Relaxed structures from a DFT study of these cases:
- the reaction Sc* + F* + CH3OH(g) → Sc(OCH3)* + HF(g) at a top Sc atom (originally bonded to 5 F) on ScF3(100) at its fivefold site
- the reaction Sc(OCH3)* + 2 F* → Sc vacancy + ScF2(OCH3)(g) at a top Sc atom (originally bonded to 5 F) on ScF3(100) at its fivefold site
- the reaction Sc* + 3 F* → Sc vacancy + ScF3(g) at a top Sc atom (originally bonded to 5 F) on ScF3(100) at its fivefold site
- the reaction Sc* + 3 F* + CH3OH(g) → Sc vacancy + ScF2(OCH3)(g) + HF(g) at a top Sc atom (originally bonded to 5 F) on ScF3(100) at its fivefold site
- the etch reaction ScF3(s) + CH3OH(g) → ScF2(OCH3)(g) + HF(g) of bulk ScF3 (Pm-3m)
- the reaction Sc* + F* + Si(CH3)3(OCH3)(g) → Sc(OCH3)* + SiF(CH3)3(g) at a top Sc atom (originally bonded to 5 F) on ScF3(100) at its fivefold site
- the reaction Sc* + 3 F* + Si(CH3)3(OCH3)(g) → Sc vacancy + ScF2(OCH3)(g) + SiF(CH3)3(g) at a top Sc atom (originally bonded to 5 F) on ScF3(100) at its fivefold site
- a top Sc atom (originally bonded to 5 F) carrying 1 OCH3 (the surface has 1 F fewer) on ScF3(100) at its fivefold site

They can include metastable forms and reference structures, such as a clean host or a free molecule. Learned potentials proposed many of the starting structures, and made any amorphous part.

A slab (1 C, 89 F, 3 H, 1 O and 30 Sc atoms), relaxed in r2SCAN+rVV10 with the first 35 atoms held:
124
Lattice="12.7155 0 0 0 12.7155 0 0 0 32.5" pbc="T T F"
F 8.837 1.39 6.002
F 1.21 3.934 6.002
F 6.298 6.477 6
F 11.379 9.02 6.001
F 3.749 11.561 6.002
Sc 8.912 1.263 7.825
Sc 1.282 3.806 7.824
Sc 6.368 6.349 7.822
Sc 11.455 8.892 7.823
Sc 3.825 11.435 7.824
F 10.866 0.598 7.906
F 0.639 1.844 7.917
F 3.237 3.141 7.907
F 5.725 4.387 7.915
F 8.323 5.684 7.906
F 10.812 6.931 7.918
F 0.694 8.227 7.903
F 3.183 9.474 7.919
F 5.78 10.771 7.904
F 8.268 12.017 7.918
F 4.487 0.663 8.087
F 6.963 1.904 8.101
F 9.573 3.205 8.089
F 12.049 4.447 8.099
F 1.943 5.748 8.091
F 4.419 6.989 8.096
F 7.029 8.292 8.088
F 9.506 9.533 8.1
F 12.117 10.835 8.087
F 1.877 12.076 8.102
Sc 0.005 0.001 8.293
Sc 5.091 2.544 8.293
Sc 10.177 5.087 8.293
Sc 2.548 7.63 8.292
Sc 7.634 10.173 8.293
F 8.982 1.156 9.98
F 1.346 3.693 9.993
F 6.417 6.236 9.977
F 11.509 8.767 9.97
F 3.922 11.321 9.978
F 12.625 0.188 10.194
F 4.981 2.688 10.205
F 10.131 5.229 10.21
F 2.476 7.74 10.213
F 7.53 10.314 10.205
F 1.919 12.135 11.846
F 7.008 1.963 11.893
Sc 1.298 3.796 11.949
Sc 6.376 6.353 11.932
Sc 11.446 8.893 11.921
F 12.14 10.79 11.938
Sc 3.811 11.447 11.93
F 4.513 0.621 12.034
Sc 8.91 1.266 11.956
F 9.629 3.162 12.002
F 12.123 4.498 12.031
F 4.47 7.036 12.034
F 7.043 8.255 11.967
F 9.545 9.574 11.996
F 1.973 5.7 12.059
F 10.794 0.534 12.168
F 0.598 1.913 12.237
F 3.181 3.118 12.219
F 5.689 4.476 12.212
F 8.262 5.669 12.19
F 10.778 7.015 12.215
F 0.617 8.212 12.202
F 3.135 9.559 12.191
F 8.222 12.086 12.191
Sc 0.009 12.701 12.217
Sc 5.121 2.536 12.266
Sc 10.195 5.074 12.272
Sc 2.551 7.627 12.277
Sc 7.623 10.171 12.257
F 5.687 10.763 12.254
F 8.705 1.44 13.966
F 1.272 3.865 14.031
F 6.36 6.524 14.004
F 11.401 9.111 13.991
F 3.585 11.623 14.003
F 0.359 12.378 14.148
F 5.254 2.433 14.222
F 10.27 5.014 14.226
F 2.592 7.58 14.24
F 7.664 10.007 14.21
F 11.076 1.023 14.876
Sc 9.241 1.229 15.876
Sc 1.398 3.815 15.944
Sc 6.417 6.405 15.921
Sc 11.433 8.96 15.903
Sc 3.679 11.547 15.923
F 8.452 12.082 15.931
Sc 12.47 0.139 16.037
F 3.266 3.177 16.14
F 5.848 4.507 16.131
F 8.298 5.785 16.149
F 10.883 7.072 16.092
F 5.596 10.882 16.072
F 0.599 8.345 16.168
F 3.14 9.65 16.175
F 4.445 0.624 16.269
F 7.274 1.831 16.298
F 0.68 1.946 16.301
F 9.682 3.147 16.253
F 12.246 4.458 16.269
F 1.978 5.683 16.266
F 4.536 7.009 16.255
F 6.994 8.268 16.338
F 9.573 9.529 16.293
Sc 7.586 10.26 16.312
F 12.037 10.857 16.293
Sc 5.322 2.51 16.355
Sc 10.264 5.097 16.36
Sc 2.568 7.668 16.375
F 1.807 12.169 16.412
O 10.78 0.482 17.177
F 7.596 10.52 18.134
F 5.198 2.618 18.18
F 10.245 5.226 18.19
F 2.522 7.738 18.205
H 9.597 12.013 18.417
C 10.517 12.603 18.449
H 11.335 11.933 18.737
H 10.425 0.663 19.212

A slab (1 C, 89 F, 3 H, 1 O and 30 Sc atoms), relaxed in r2SCAN+rVV10 with the first 35 atoms held:
124
Lattice="12.7155 0 0 0 12.7155 0 0 0 32.5" pbc="T T F"
F 8.837 1.39 6.002
F 1.21 3.934 6.002
F 6.298 6.477 6
F 11.379 9.02 6.001
F 3.749 11.561 6.002
Sc 8.912 1.263 7.825
Sc 1.282 3.806 7.824
Sc 6.368 6.349 7.822
Sc 11.455 8.892 7.823
Sc 3.825 11.435 7.824
F 10.866 0.598 7.906
F 0.639 1.844 7.917
F 3.237 3.141 7.907
F 5.725 4.387 7.915
F 8.323 5.684 7.906
F 10.812 6.931 7.918
F 0.694 8.227 7.903
F 3.183 9.474 7.919
F 5.78 10.771 7.904
F 8.268 12.017 7.918
F 4.487 0.663 8.087
F 6.963 1.904 8.101
F 9.573 3.205 8.089
F 12.049 4.447 8.099
F 1.943 5.748 8.091
F 4.419 6.989 8.096
F 7.029 8.292 8.088
F 9.506 9.533 8.1
F 12.117 10.835 8.087
F 1.877 12.076 8.102
Sc 0.005 0.001 8.293
Sc 5.091 2.544 8.293
Sc 10.177 5.087 8.293
Sc 2.548 7.63 8.292
Sc 7.634 10.173 8.293
F 9.001 1.132 9.969
F 1.378 3.683 9.976
F 6.433 6.209 9.971
F 11.529 8.792 9.973
F 3.887 11.326 9.974
F 12.623 0.129 10.212
F 4.97 2.703 10.209
F 10.082 5.224 10.203
F 2.472 7.765 10.207
F 7.56 10.335 10.203
Sc 8.901 1.262 11.922
F 6.985 1.903 11.867
Sc 1.294 3.802 11.929
F 12.093 4.443 11.941
Sc 6.378 6.347 11.923
F 7.014 8.261 11.926
Sc 11.458 8.89 11.927
Sc 3.821 11.437 11.927
F 4.458 0.639 12.003
F 9.562 3.174 11.995
F 1.936 5.715 12.002
F 4.46 6.986 11.982
F 9.544 9.537 11.986
F 12.091 10.806 12.025
F 1.902 12.072 11.992
F 0.654 1.902 12.193
F 5.738 4.451 12.233
F 8.273 5.706 12.226
F 10.824 6.991 12.162
F 0.644 8.256 12.211
F 3.195 9.536 12.202
F 5.721 10.803 12.208
F 8.275 12.073 12.226
F 10.797 0.633 12.253
Sc 5.113 2.531 12.271
F 3.192 3.167 12.284
Sc 10.196 5.074 12.261
Sc 2.561 7.618 12.27
Sc 7.637 10.156 12.258
Sc 0.002 12.709 12.279
F 8.675 1.484 13.954
F 1.138 3.96 13.986
F 6.303 6.563 13.984
F 11.368 8.991 13.997
F 3.737 11.592 13.989
F 5.341 2.352 14.226
F 10.325 5.018 14.211
F 2.63 7.503 14.224
F 7.664 9.922 14.2
F 0.06 12.609 14.235
F 8.329 12.047 15.847
Sc 8.872 1.266 15.869
F 3.184 3.15 15.946
Sc 1.306 3.8 15.894
Sc 6.394 6.369 15.894
Sc 11.459 8.886 15.914
Sc 3.81 11.445 15.902
F 8.274 5.744 16.029
F 0.682 1.929 16.136
F 9.587 3.119 16.12
F 5.816 4.471 16.073
F 0.623 8.255 16.095
F 3.225 9.557 16.117
F 5.688 10.8 16.07
F 10.754 0.617 16.158
F 10.879 7.01 16.204
F 4.452 0.564 16.316
F 12.177 4.421 16.332
F 1.955 5.637 16.282
F 4.53 6.943 16.282
F 9.592 9.466 16.284
Sc 7.649 10.171 16.322
F 12.075 10.735 16.288
F 1.951 12.03 16.277
Sc 5.144 2.523 16.353
Sc 10.208 5.054 16.356
Sc 2.573 7.608 16.369
F 7.002 8.201 16.378
Sc 12.705 12.706 16.386
O 7.107 1.774 16.703
C 7.432 1.396 18.046
H 8.504 1.101 18.13
F 7.611 10.54 18.123
F 12.684 0.094 18.213
F 4.883 2.758 18.159
F 9.979 5.061 18.175
F 2.497 7.729 18.193
H 6.855 0.527 18.362
H 7.287 2.23 18.731

A slab (1 C, 89 F, 3 H, 1 O and 30 Sc atoms), relaxed in r2SCAN+rVV10 with the first 35 atoms held:
124
Lattice="12.7155 0 0 0 12.7155 0 0 0 32.5" pbc="T T F"
F 8.837 1.39 6.002
F 1.21 3.934 6.002
F 6.298 6.477 6
F 11.379 9.02 6.001
F 3.749 11.561 6.002
Sc 8.912 1.263 7.825
Sc 1.282 3.806 7.824
Sc 6.368 6.349 7.822
Sc 11.455 8.892 7.823
Sc 3.825 11.435 7.824
F 10.866 0.598 7.906
F 0.639 1.844 7.917
F 3.237 3.141 7.907
F 5.725 4.387 7.915
F 8.323 5.684 7.906
F 10.812 6.931 7.918
F 0.694 8.227 7.903
F 3.183 9.474 7.919
F 5.78 10.771 7.904
F 8.268 12.017 7.918
F 4.487 0.663 8.087
F 6.963 1.904 8.101
F 9.573 3.205 8.089
F 12.049 4.447 8.099
F 1.943 5.748 8.091
F 4.419 6.989 8.096
F 7.029 8.292 8.088
F 9.506 9.533 8.1
F 12.117 10.835 8.087
F 1.877 12.076 8.102
Sc 0.005 0.001 8.293
Sc 5.091 2.544 8.293
Sc 10.177 5.087 8.293
Sc 2.548 7.63 8.292
Sc 7.634 10.173 8.293
F 9.001 1.129 9.969
F 1.377 3.684 9.976
F 6.43 6.209 9.971
F 11.529 8.79 9.973
F 3.889 11.325 9.974
F 12.62 0.128 10.212
F 4.97 2.702 10.209
F 10.087 5.227 10.203
F 2.473 7.763 10.208
F 7.556 10.337 10.203
Sc 8.901 1.261 11.922
F 6.984 1.896 11.866
Sc 1.294 3.8 11.928
F 12.091 4.437 11.946
Sc 6.378 6.346 11.924
F 7.007 8.262 11.924
Sc 11.457 8.889 11.927
Sc 3.82 11.436 11.927
F 4.452 0.639 12.004
F 9.558 3.175 11.987
F 1.93 5.715 12.003
F 4.458 6.98 11.989
F 9.54 9.53 11.982
F 12.084 10.807 12.025
F 1.899 12.066 11.987
F 0.659 1.9 12.189
F 5.743 4.448 12.234
F 8.275 5.71 12.219
F 10.829 6.988 12.168
F 0.644 8.261 12.211
F 3.199 9.533 12.202
F 5.721 10.807 12.213
F 8.279 12.071 12.23
F 10.798 0.637 12.256
Sc 5.112 2.529 12.27
F 3.194 3.171 12.28
Sc 10.195 5.072 12.26
Sc 2.56 7.617 12.271
Sc 7.636 10.155 12.257
Sc 0.001 12.708 12.279
F 8.676 1.493 13.954
F 1.143 3.954 13.985
F 6.314 6.559 13.986
F 11.365 8.996 13.996
F 3.727 11.592 13.988
F 5.339 2.349 14.224
F 10.308 5.009 14.211
F 2.625 7.501 14.225
F 7.665 9.915 14.199
F 0.064 12.612 14.236
F 8.332 12.044 15.835
Sc 8.868 1.265 15.869
F 3.184 3.152 15.943
Sc 1.305 3.799 15.894
Sc 6.391 6.367 15.897
Sc 11.456 8.887 15.913
Sc 3.806 11.444 15.901
F 0.685 1.927 16.144
F 9.571 3.12 16.142
F 5.814 4.469 16.066
F 8.269 5.744 16.06
F 0.62 8.256 16.1
F 3.223 9.556 16.115
F 5.686 10.801 16.063
F 10.753 0.621 16.153
F 10.875 7.008 16.185
F 4.445 0.564 16.315
F 12.173 4.414 16.313
F 1.947 5.637 16.288
F 4.527 6.941 16.281
F 9.59 9.464 16.289
Sc 7.646 10.171 16.318
F 12.072 10.736 16.284
F 1.948 12.028 16.284
Sc 5.141 2.522 16.35
Sc 10.208 5.054 16.356
Sc 2.57 7.607 16.371
F 6.996 8.203 16.378
Sc 12.702 12.707 16.387
O 7.099 1.759 16.7
C 7.411 1.364 18.041
H 8.469 1.021 18.121
F 7.604 10.554 18.116
F 12.669 0.091 18.214
F 4.884 2.761 18.157
F 10.039 5.073 18.181
F 2.506 7.732 18.195
H 6.801 0.518 18.356
H 7.3 2.2 18.728

A slab (1 C, 89 F, 3 H, 1 O and 30 Sc atoms), relaxed in r2SCAN+rVV10 with the first 35 atoms held:
124
Lattice="12.7155 0 0 0 12.7155 0 0 0 32.5" pbc="T T F"
F 8.837 1.39 6.002
F 1.21 3.934 6.002
F 6.298 6.477 6
F 11.379 9.02 6.001
F 3.749 11.561 6.002
Sc 8.912 1.263 7.825
Sc 1.282 3.806 7.824
Sc 6.368 6.349 7.822
Sc 11.455 8.892 7.823
Sc 3.825 11.435 7.824
F 10.866 0.598 7.906
F 0.639 1.844 7.917
F 3.237 3.141 7.907
F 5.725 4.387 7.915
F 8.323 5.684 7.906
F 10.812 6.931 7.918
F 0.694 8.227 7.903
F 3.183 9.474 7.919
F 5.78 10.771 7.904
F 8.268 12.017 7.918
F 4.487 0.663 8.087
F 6.963 1.904 8.101
F 9.573 3.205 8.089
F 12.049 4.447 8.099
F 1.943 5.748 8.091
F 4.419 6.989 8.096
F 7.029 8.292 8.088
F 9.506 9.533 8.1
F 12.117 10.835 8.087
F 1.877 12.076 8.102
Sc 0.005 0.001 8.293
Sc 5.091 2.544 8.293
Sc 10.177 5.087 8.293
Sc 2.548 7.63 8.292
Sc 7.634 10.173 8.293
F 8.921 1.158 9.97
F 1.345 3.689 9.975
F 6.424 6.214 9.973
F 11.517 8.795 9.972
F 3.839 11.342 9.978
F 0.016 0.102 10.215
F 5.042 2.679 10.214
F 10.087 5.224 10.205
F 2.47 7.762 10.207
F 7.59 10.327 10.202
Sc 8.907 1.26 11.929
Sc 1.275 3.806 11.929
Sc 6.365 6.351 11.926
F 7.022 8.256 11.933
Sc 11.453 8.892 11.925
Sc 3.819 11.44 11.934
F 4.458 0.64 11.993
F 10.809 0.61 12.044
F 9.544 3.182 11.997
F 12.078 4.45 11.975
F 1.926 5.717 12.01
F 4.452 6.999 11.984
F 9.545 9.553 12.013
F 12.115 10.799 12.025
F 6.999 1.909 12.075
F 5.718 10.787 12.132
F 1.908 12.087 12.146
F 0.635 1.908 12.217
F 3.172 3.168 12.21
F 5.717 4.457 12.228
F 8.256 5.705 12.226
F 10.802 6.999 12.166
F 0.631 8.242 12.202
F 3.168 9.545 12.195
F 8.254 12.08 12.234
Sc 5.09 2.538 12.284
Sc 10.178 5.08 12.267
Sc 2.551 7.622 12.271
Sc 7.631 10.158 12.258
Sc 12.705 12.712 12.286
F 9.053 1.368 13.976
F 1.182 3.948 13.993
F 6.284 6.556 13.991
F 11.386 9.003 13.991
F 3.887 11.546 13.995
F 5.133 2.416 14.241
F 10.292 5.033 14.219
F 2.626 7.529 14.225
F 7.597 9.939 14.202
F 12.5 12.679 14.252
F 8.194 12.089 15.832
Sc 8.918 1.247 15.908
Sc 1.267 3.816 15.908
Sc 6.36 6.379 15.905
Sc 11.44 8.897 15.907
Sc 3.795 11.458 15.91
F 1.917 12.073 16.04
F 0.588 1.954 16.105
F 3.128 3.149 16.115
F 9.529 3.141 16.141
F 5.755 4.492 16.106
F 8.235 5.747 16.058
F 0.597 8.252 16.078
F 10.83 7.035 16.216
F 9.577 9.52 16.204
F 3.167 9.588 16.157
F 5.649 10.773 16.19
F 4.438 0.573 16.332
F 7.053 1.865 16.323
F 12.144 4.45 16.324
F 1.93 5.655 16.253
F 4.506 6.98 16.294
Sc 7.618 10.182 16.327
F 12.072 10.728 16.338
Sc 12.675 0.001 16.39
Sc 5.102 2.538 16.388
Sc 10.17 5.072 16.365
Sc 2.545 7.625 16.373
F 6.99 8.206 16.383
O 10.636 0.546 16.707
C 10.131 0.331 18.031
H 9.091 0.717 18.132
F 7.773 10.508 18.131
F 0.273 0.028 18.202
F 5.01 2.697 18.207
F 10.004 5.07 18.19
F 2.438 7.709 18.197
H 10.076 11.983 18.266
H 10.735 0.86 18.766

A molecule (1 C, 2 F, 3 H, 1 O and 1 Sc atoms), relaxed in r2SCAN+rVV10:
8
pbc="F F F"
Sc -0.702 -1.287 -0.991
F -0.095 -1.565 -2.722
F -2.04 -2.37 -0.299
O 0.033 0.062 0.048
C 0.585 1.081 0.828
H 1.441 0.704 1.397
H 0.93 1.907 0.199
H -0.152 1.468 1.539
